Relaxed surfaces of Pd2Ge (P-62m)

Miller indices refer to the conventional cell with roughly a = 6.7 Å, c = 3.5 Å. A slab's termination, or an adsorbate's site, needn't be the most stable one. Unless it was free, the lattice is the bulk crystal's, which may come from another functional.

A (0001) slab (9 Ge and 18 Pd atoms), relaxed in RPBE with the first 9 atoms held:
27
Lattice="6.8071 0 0 -3.4035 5.8951 0 0 0 23.1467" pbc="T T F"
Pd 1.823 0 10.687
Pd -0.912 1.579 10.687
Ge 3.404 1.965 10.687
Ge 0 3.93 10.687
Pd 2.492 4.316 10.687
Ge 0 0 12.46
Pd 4.135 0 12.46
Pd 1.336 2.314 12.46
Pd -2.067 3.581 12.46
Pd 1.863 0 7.192
Pd -0.931 1.613 7.192
Pd 2.472 4.282 7.192
Ge 3.404 1.965 7.342
Ge 0 3.93 7.342
Ge 0 0 8.866
Pd 4.149 0 8.895
Pd 1.329 2.302 8.895
Pd -2.075 3.593 8.895
Pd 1.824 0 14.218
Pd -0.912 1.58 14.218
Pd 2.491 4.315 14.218
Ge 3.404 1.965 14.366
Ge 0 3.93 14.366
Pd 4.229 0 15.864
Pd 1.289 2.233 15.864
Pd -2.114 3.662 15.864
Ge 0 0 16.056

A (0001) slab with CO added as an adsorbate (1 C, 9 Ge, 1 O and 18 Pd atoms), relaxed in RPBE with the first 18 atoms held:
29
Lattice="6.8071 0 0 -3.4035 5.8951 0 0 0 23.1467" pbc="T T F"
Pd 1.863 0 5.942
Pd -0.931 1.613 5.942
Pd 2.472 4.282 5.942
Ge 3.404 1.965 6.092
Ge 0 3.93 6.092
Ge 0 0 7.616
Pd 4.149 0 7.645
Pd 1.329 2.302 7.645
Pd -2.075 3.593 7.645
Pd 1.823 0 9.437
Pd -0.912 1.579 9.437
Ge 3.404 1.965 9.437
Ge 0 3.93 9.437
Pd 2.492 4.316 9.437
Ge 0 0 11.21
Pd 4.135 0 11.21
Pd 1.336 2.314 11.21
Pd -2.067 3.581 11.21
Pd -0.931 1.613 12.97
Ge 3.385 1.927 13.027
Ge 0.042 3.927 13.027
Pd 2.555 4.301 12.964
Pd -1.599 5.833 12.964
Pd 1.325 2.221 14.559
Pd 0.817 5.858 14.559
Ge -0.011 0.02 14.799
Pd -2.137 3.702 14.832
C -1.844 3.194 16.683
O -1.717 2.974 17.809

A (0001) slab with CO added as an adsorbate (1 C, 9 Ge, 1 O and 18 Pd atoms), relaxed in RPBE with the first 18 atoms held:
29
Lattice="6.8071 0 0 -3.4035 5.8951 0 0 0 23.1467" pbc="T T F"
Ge 0 0 5.841
Pd 4.229 0 6.032
Pd 1.289 2.233 6.032
Pd -2.114 3.662 6.032
Ge 3.404 1.965 7.531
Ge 0 3.93 7.531
Pd 1.824 0 7.678
Pd -0.912 1.58 7.678
Pd 2.491 4.315 7.678
Ge 0 0 9.437
Pd 4.135 0 9.437
Pd 1.336 2.314 9.437
Pd -2.067 3.581 9.437
Pd 1.823 0 11.21
Pd -0.912 1.579 11.21
Ge 3.404 1.965 11.21
Ge 0 3.93 11.21
Pd 2.492 4.316 11.21
Ge -0.011 0.017 13.024
Pd 4.182 0.074 12.998
Pd 1.248 2.31 12.998
Pd 4.762 3.54 13.012
Ge 3.387 1.973 14.519
Ge 0 3.947 14.519
Pd 2.471 4.273 14.659
Pd -1.533 5.891 14.658
Pd 5.888 1.59 14.965
C 5.983 1.422 16.909
O 6.034 1.328 18.057

A (0001) slab with CO added as an adsorbate (1 C, 9 Ge, 1 O and 18 Pd atoms), relaxed in RPBE with the first 18 atoms held:
29
Lattice="6.8071 0 0 -3.4035 5.8951 0 0 0 23.1467" pbc="T T F"
Pd 1.863 0 5.942
Pd -0.931 1.613 5.942
Pd 2.472 4.282 5.942
Ge 3.404 1.965 6.092
Ge 0 3.93 6.092
Ge 0 0 7.616
Pd 4.149 0 7.645
Pd 1.329 2.302 7.645
Pd -2.075 3.593 7.645
Pd 1.823 0 9.437
Pd -0.912 1.579 9.437
Ge 3.404 1.965 9.437
Ge 0 3.93 9.437
Pd 2.492 4.316 9.437
Ge 0 0 11.21
Pd 4.135 0 11.21
Pd 1.336 2.314 11.21
Pd -2.067 3.581 11.21
Ge 0 3.93 12.721
Pd 1.797 0.118 12.997
Pd 5.807 1.496 12.997
Pd 2.608 4.28 12.997
Ge 3.404 1.965 13.11
Pd 0.945 2.486 14.723
Pd -1.722 3.834 14.723
Pd 0.779 5.47 14.723
Ge 0.001 0 14.825
C 0.001 3.929 16
O 0.001 3.93 17.187
